Relaxed structures: P-3m1 Nd2O3(0001) on R-3m YOF(0001)

1 cell of Nd2O3(0001) on 1 of YOF(0001), with [2-1-10] along [1-210]; the film is strained by −1.4% and −1.4% in the plane and +2.1% along its normal. The learned potential PET-MAD placed the film on the substrate, for up to three pairs of terminations. DFT then relaxed up to 6 Å on each side of the interface, with the rest of the substrate held and the rest of the film rigid, and the same atoms of each slab alone.

The interface (6 F, 8 Nd, 18 O and 6 Y atoms), relaxed in r2SCAN+rVV10:
38
Lattice="3.786 0 0 -1.893 3.2788 0 0 0 56" pbc="T T F"
F 1.896 1.097 6.795
Y 0 2.186 7.857
O 0.002 0 8.428
O 0.001 2.186 10.113
Y 3.785 0.001 10.676
F 1.893 1.093 11.735
F 0 0 13.092
Y 1.893 1.093 14.138
O 0 2.186 14.694
O 1.893 1.093 16.411
Y 0 2.186 16.966
F 0 0 18.012
F 0 2.186 19.379
Y -0.001 0.001 20.427
O 1.893 1.093 20.983
O -0.001 0.001 22.7
Y 1.892 1.093 23.257
F -0.001 2.187 24.218
O 1.892 1.093 25.849
Nd 0 2.187 26.575
O 3.785 0.001 28.09
Nd 1.892 1.094 29.598
O -0.001 2.187 30.268
O 1.892 1.094 32.007
Nd -0.001 2.187 32.678
O -0.001 0.001 34.195
Nd 1.892 1.094 35.711
O -0.001 2.187 36.383
O 1.892 1.094 38.115
Nd -0.001 2.187 38.787
O -0.001 0.001 40.303
Nd 1.892 1.094 41.82
O -0.001 2.187 42.491
O 1.894 1.095 44.294
Nd -0.002 2.187 45.017
O 0.004 0.007 46.575
Nd 1.891 1.093 48.164
O -0.001 2.187 48.88

The strained slab of P-3m1 Nd2O3(0001) alone (8 Nd and 12 O atoms), relaxed in r2SCAN+rVV10:
20
Lattice="3.786 0 0 -1.893 3.2788 0 0 0 38.4" pbc="T T F"
O 1.884 1.1 7.815
Nd -0.01 2.193 8.493
O 3.777 0.007 10.025
Nd 1.883 1.099 11.534
O -0.01 2.193 12.21
O 1.883 1.099 13.959
Nd -0.01 2.192 14.631
O 3.777 0.006 16.147
Nd 1.883 1.099 17.663
O -0.01 2.192 18.335
O 1.883 1.099 20.068
Nd -0.01 2.192 20.739
O 3.777 0.006 22.256
Nd 1.883 1.099 23.772
O -0.01 2.192 24.443
O 1.885 1.1 26.246
Nd -0.011 2.192 26.969
O -0.005 0.013 28.528
Nd 1.883 1.098 30.116
O -0.01 2.192 30.832
